Relaxed surfaces of Mg2PdIn (F-43m)

Miller indices refer to the conventional cell with roughly a = 6.7 Å. A slab's termination, or an adsorbate's site, needn't be the most stable one. Unless it was free, the lattice is the bulk crystal's, which may come from another functional.

A (100) slab (10 In, 20 Mg and 10 Pd atoms), relaxed in r2SCAN with the first 20 atoms held:
40
Lattice="4.6914 0 0 0 9.3828 0 0 0 30.9266" pbc="T T F"
Pd 0 0 12.146
Mg 2.346 2.346 12.146
Pd 0 4.691 12.146
Mg 2.346 7.037 12.146
In 2.346 0 13.805
Mg 0 2.346 13.805
In 2.346 4.691 13.805
Mg 0 7.037 13.805
Mg 0 0 15.463
Pd 2.346 2.346 15.463
Mg 0 4.691 15.463
Pd 2.346 7.037 15.463
Mg 2.346 0 17.122
In 0 2.346 17.122
Mg 2.346 4.691 17.122
In 0 7.037 17.122
Pd 0 0 18.781
Mg 2.346 2.346 18.781
Pd 0 4.691 18.781
Mg 2.346 7.037 18.781
In 2.346 0.003 7.373
Mg 0 1.674 7.605
Mg 0 7.716 7.611
Mg 0 4.691 8.533
Pd 2.346 2.419 8.945
Pd 2.346 6.965 8.949
Mg 2.346 0.001 10.33
Mg 2.346 4.691 10.432
In 0 2.336 10.47
In 0 7.042 10.471
Mg 0 2.266 20.442
In 2.346 4.712 20.482
Mg 0 7.099 20.493
In 2.346 9.373 20.533
Pd 2.346 2.401 21.95
Pd 2.346 7.014 22.032
Mg 0 4.618 22.387
In 0 1.71 23.345
Mg 0 7.582 23.388
Mg 2.346 0.038 23.466

A (100) slab (5 In, 10 Mg and 5 Pd atoms), relaxed in r2SCAN with the first 8 atoms held:
20
Lattice="4.6914 0 0 0 4.6914 0 0 0 29.2679" pbc="T T F"
Mg 0 0 12.146
Pd 2.346 2.346 12.146
In 2.346 0 13.805
Mg 0 2.346 13.805
Pd 0 0 15.463
Mg 2.346 2.346 15.463
Mg 2.346 0 17.122
In 0 2.346 17.122
In 2.346 0 7.055
Mg 0 2.346 7.094
Pd 0 0 8.826
Mg 2.346 2.346 8.785
Mg 2.346 0 10.453
In 0 2.346 10.46
Pd 2.346 2.346 18.696
Mg 0 0 18.829
In 2.346 0 20.504
Mg 0 2.346 20.5
Pd 0 0 21.766
Mg 2.346 2.346 22.376

A (311) slab (14 In, 28 Mg and 14 Pd atoms), relaxed in r2SCAN with the first 22 atoms held:
56
Lattice="8.1257 0 0 2.7086 8.9833 0 0 0 28.3429" pbc="T T F"
Pd 6.771 0.408 11.671
Pd 8.126 4.9 11.671
In 4.063 1.225 12.171
In 5.417 5.717 12.171
Mg 1.354 2.042 12.671
Mg 2.709 6.533 12.671
Mg 6.771 2.858 13.171
Mg 8.126 7.35 13.171
Pd 4.063 3.675 13.671
Pd 5.417 8.167 13.671
In 0 0 14.171
In 1.354 4.492 14.171
Mg 5.417 0.817 14.672
Mg 6.771 5.308 14.672
Mg 2.709 1.633 15.172
Mg 4.063 6.125 15.172
Pd 8.126 2.45 15.672
Pd 9.48 6.942 15.672
In 5.417 3.267 16.172
In 6.771 7.758 16.172
Mg 2.709 4.083 16.672
Mg 4.063 8.575 16.672
Mg 4.65 1.042 6.864
Mg 1.405 2.523 7.65
Mg 1.987 5.77 7.738
Pd 6.691 2.627 7.87
Mg 7.619 0.039 7.99
In 5.178 8.26 7.966
In 4.135 3.751 8.148
Pd 7.931 7.693 8.155
Mg 6.782 5.145 9.05
Mg 5.353 1.266 9.616
Pd 4.115 6.23 9.674
Pd 2.647 1.578 9.9
In 8.055 2.543 10.209
In 9.44 6.945 10.248
Mg 6.601 7.77 10.516
Mg 2.847 4.081 10.92
Mg 3.838 8.629 10.932
Mg 6.747 0.898 17.413
Pd 4.002 1.17 17.522
Mg 7.928 4.547 17.468
Pd 5.443 5.775 17.506
In 1.396 1.992 18.21
In 2.858 6.48 18.242
Mg 8.253 7.394 18.427
Mg 4.792 3.461 18.959
Mg 5.372 8.172 19.391
Pd 10.701 8.916 19.526
Pd 1.567 4.445 19.711
In 6.811 5.454 20.197
In 5.309 0.726 20.261
Mg 7.686 2.586 20.412
Mg 2.786 2.232 20.775
Mg 3.929 5.514 20.864
Mg 9.399 6.936 20.981

A (110) slab (7 In, 14 Mg and 7 Pd atoms), relaxed in r2SCAN with the first 12 atoms held:
28
Lattice="4.6914 0 0 0 6.6346 0 0 0 28.4142" pbc="T T F"
Mg 0 0 11.861
Mg 2.346 1.659 11.861
Pd 0 3.317 11.861
In 2.346 4.976 11.861
Pd 2.346 0 14.207
In 0 1.659 14.207
Mg 2.346 3.317 14.207
Mg 0 4.976 14.207
Mg 0 0 16.553
Mg 2.346 1.659 16.553
Pd 0 3.317 16.553
In 2.346 4.976 16.553
Mg 0 6.457 6.593
Mg 2.346 1.722 7.094
In 2.346 4.936 7.076
Pd 0 3.419 7.437
In 0 1.516 9.343
Mg 0 5.106 9.439
Mg 2.346 3.315 9.495
Pd 2.346 0.04 9.699
Pd 2.346 0.04 18.715
Mg 2.346 3.315 18.919
Mg 0 5.106 18.975
In 0 1.516 19.071
Pd 0 3.419 20.977
Mg 2.346 1.722 21.32
In 2.346 4.936 21.338
Mg 0 6.457 21.821

A (331) slab (14 In, 28 Mg and 14 Pd atoms), relaxed in r2SCAN with the first 22 atoms held:
56
Lattice="9.3828 0 0 2.3457 10.2247 0 0 0 24.9946" pbc="T T F"
Mg 4.691 7.534 10.595
Mg 9.383 7.534 10.595
In 2.346 5.92 10.975
In 7.037 5.92 10.975
Pd 4.691 4.305 11.356
Pd 9.383 4.305 11.356
Mg 2.346 2.691 11.736
Mg 7.037 2.691 11.736
Mg 4.691 1.076 12.117
Mg 9.383 1.076 12.117
In 4.691 9.687 12.497
In 9.383 9.687 12.497
Pd 2.346 8.072 12.878
Pd 7.037 8.072 12.878
Mg 4.691 6.458 13.258
Mg 9.383 6.458 13.258
Mg 2.346 4.843 13.639
Mg 7.037 4.843 13.639
In 4.691 3.229 14.019
In 9.383 3.229 14.019
Pd 2.346 1.614 14.4
Pd 7.037 1.614 14.4
Mg 11.409 9.614 7.334
Mg 2.435 1.241 7.55
In 9.791 7.1 7.504
Mg 8.137 9.554 7.579
Mg 7.062 2.088 7.783
In 4.988 8.577 7.754
Mg 2.152 4.316 8.561
Mg 5.138 5.266 8.641
Pd 2.871 7.057 8.575
Pd 7.221 7.186 8.588
Mg 8.408 4.754 8.703
In 9.493 2.113 9.345
In 4.618 2.257 9.354
Pd 7.055 0.482 9.979
Pd 2.359 0.576 10.11
Mg 2.387 9.202 10.207
Mg 7.003 9.266 10.223
Mg 2.885 9.88 14.747
Mg 6.577 9.944 14.729
Mg 9.425 9.336 15.425
In 7.114 7.031 15.562
Pd 9.423 5.313 15.697
Pd 4.705 5.37 15.668
In 2.317 6.927 15.669
Mg 2.351 3.712 16.358
Mg 7.068 4.198 16.53
Mg 8.927 1.76 16.63
Mg 5.2 1.78 16.663
Mg 4.728 7.841 17.046
In 2.374 0.593 17.102
Pd 7.159 9.294 17.147
Pd 2.276 9.268 17.157
Mg 9.378 7.31 17.529
In 7.064 0.077 18.31

A (111) slab (8 In, 16 Mg and 8 Pd atoms), relaxed in r2SCAN with the first 14 atoms held:
32
Lattice="4.6914 0 0 0 8.1257 0 0 0 29.662" pbc="T T F"
Mg 0 2.709 11.958
Mg 2.346 6.771 11.958
In 2.346 1.354 12.916
In 0 5.417 12.916
Pd 0 0 13.873
Pd 2.346 4.063 13.873
Mg 0 2.709 14.831
Mg 2.346 6.771 14.831
Mg 2.346 1.354 15.789
Mg 0 5.417 15.789
In 0 0 16.746
In 2.346 4.063 16.746
Pd 0 2.709 17.704
Pd 2.346 6.771 17.704
Mg 2.346 2.442 7.559
Mg 0 5.172 7.593
Mg 0 0.099 7.951
In 2.346 6.696 8.913
In 0 2.742 9.124
Pd 2.346 1.271 10.092
Pd 0 5.468 10.237
Mg 2.346 4.06 10.64
Mg 0 0.003 10.933
Mg 2.346 1.104 18.751
Mg 0 5.851 18.758
Mg 2.346 4.02 19.514
In 0 2.612 20.649
In 2.346 6.745 20.69
Pd 2.346 1.397 21.313
Pd 0 5.273 21.275
Mg 0 8.043 21.778
Mg 2.346 4.063 22.317
